Relaxed surfaces of Mo7Mg3O24 (R3)

Miller indices refer to the conventional cell with roughly a = 9.4 Å, c = 23.6 Å. A slab's termination, or an adsorbate's site, needn't be the most stable one. Unless it was free, the lattice is the bulk crystal's, which may come from another functional.

A (11-20) slab (6 Mg, 14 Mo and 48 O atoms), relaxed in r2SCAN+U with the first 42 atoms held:
68
Lattice="9.7284 0 0 0.6164 13.5243 0 0 0 25.9549" pbc="T T F"
O 2.091 0.025 9.241
O 2.18 2.836 9.338
O 7.849 3.918 9.307
O 7.966 6.879 9.345
Mg 7.693 1.906 9.883
Mg 2.327 4.845 9.883
Mo 8.015 8.678 9.883
Mg 2.626 11.601 9.883
O 2.488 9.612 10.447
O 8.148 10.525 10.387
O 2.35 6.798 10.469
O 8.258 13.479 10.509
O 6.007 2.382 10.946
O 9.614 8.35 10.894
O 3.98 4.378 10.981
O 0.897 11.973 10.962
Mo 1.732 8.242 11.197
Mo 8.908 12.03 11.205
O 7 8.314 11.42
O 8.896 2.364 11.54
O 1.116 4.415 11.527
O 3.713 12.057 11.564
Mo 5.008 3.379 11.953
Mo 0.154 3.386 12.534
O 5.999 4.401 12.946
O 2.057 8.245 12.901
O 8.585 11.982 12.906
O 3.954 2.311 13.075
Mo 6.613 8.239 13.268
Mo 4.047 12.047 13.261
O 4.897 8.3 13.509
O 5.761 11.96 13.491
O 1.307 2.325 13.591
O 8.89 4.372 13.551
O 7.263 6.788 13.948
O 7.353 9.598 14.045
O 3.293 10.68 14.015
O 2.794 0.117 14.053
Mo 2.843 1.915 14.59
Mg 7.182 4.839 14.59
Mg 3.137 8.668 14.59
Mg 7.499 11.607 14.59
O 9.881 10.523 5.847
O 5.566 10.389 6.456
O 8.289 5.284 6.924
Mo 9.702 10.761 7.52
O 3.816 8.659 7.756
O 8.55 12.009 7.788
Mo 5.001 9.872 7.981
O 1.506 11.316 8.223
O 9.096 9.155 8.423
Mo 1.459 1.461 8.576
Mo 8.659 5.296 8.569
O 0.689 5.126 8.723
O 9.487 1.51 8.786
O 4.334 11.242 8.88
O 6.477 9.076 8.974
O 3.149 3.941 14.925
O 7.188 2.782 15.165
O 4.589 1.546 15.459
O 3.198 6.985 15.519
O 7.559 13.28 15.527
O 5.609 5.317 15.721
Mo 6.352 1.426 15.937
Mo 3.849 5.331 15.911
O 2.051 1.791 16.076
O 3.515 5.038 17.536
O 6.469 1.625 17.608

A (11-20) slab with H added as an adsorbate (1 H, 6 Mg, 14 Mo and 48 O atoms, net moment 1 μB), relaxed in r2SCAN+U with the first 19 atoms held:
69
Lattice="9.7284 0 0 0.6164 13.5243 0 0 0 25.9549" pbc="T T F"
O 9.881 10.523 5.847
O 5.566 10.389 6.456
O 8.289 5.284 6.924
Mo 9.702 10.761 7.52
O 3.816 8.659 7.756
O 8.55 12.009 7.788
Mo 5.001 9.872 7.981
O 1.506 11.316 8.223
O 9.096 9.155 8.423
Mo 1.459 1.461 8.576
Mo 8.659 5.296 8.569
O 0.689 5.126 8.723
O 9.487 1.51 8.786
O 4.334 11.242 8.88
O 6.477 9.076 8.974
O 2.091 0.025 9.241
O 2.18 2.836 9.338
O 7.849 3.918 9.307
O 7.966 6.879 9.345
Mo 8.021 8.683 9.786
Mg 2.638 11.595 9.814
Mg 7.867 1.993 9.924
Mg 2.201 4.775 9.949
O 2.415 6.757 10.264
O 7.584 0.057 10.4
O 2.493 9.612 10.5
O 8.171 10.538 10.456
O 5.952 2.353 10.645
O 3.989 4.369 10.831
O 9.69 8.267 10.847
O 0.874 12.101 10.858
Mo 1.757 8.156 11.073
Mo 8.889 12.123 11.056
O 1.106 4.44 11.62
O 7.164 8.334 11.584
O 8.794 2.48 11.677
Mo 4.97 3.265 11.733
O 3.524 11.893 11.855
Mo 0.164 3.41 12.64
O 3.899 2.056 12.725
O 6.01 4.179 12.797
O 2.06 8.008 12.809
O 8.6 12.144 12.792
Mo 6.852 8.285 13.361
O 1.322 2.233 13.522
Mo 3.832 11.887 13.534
O 5.123 8.444 13.572
O 9.027 4.425 13.76
O 5.557 11.82 13.78
O 7.351 6.749 14.021
Mg 3.284 8.433 14.204
O 7.605 9.656 14.192
Mg 7.469 11.655 14.246
O 2.639 0.022 14.255
O 3.118 10.469 14.294
Mo 2.967 1.877 14.382
O 3.313 3.907 14.359
Mg 7.135 4.684 14.366
O 7.308 2.663 14.99
O 4.642 1.554 15.191
O 3.33 6.796 15.293
O 7.601 13.255 15.38
O 5.637 5.043 15.648
Mo 3.881 5.133 15.597
Mo 6.424 1.371 15.778
O 2.27 2.242 16.034
H 2.508 3.003 16.63
O 3.223 4.525 17.065
O 6.492 1.589 17.451
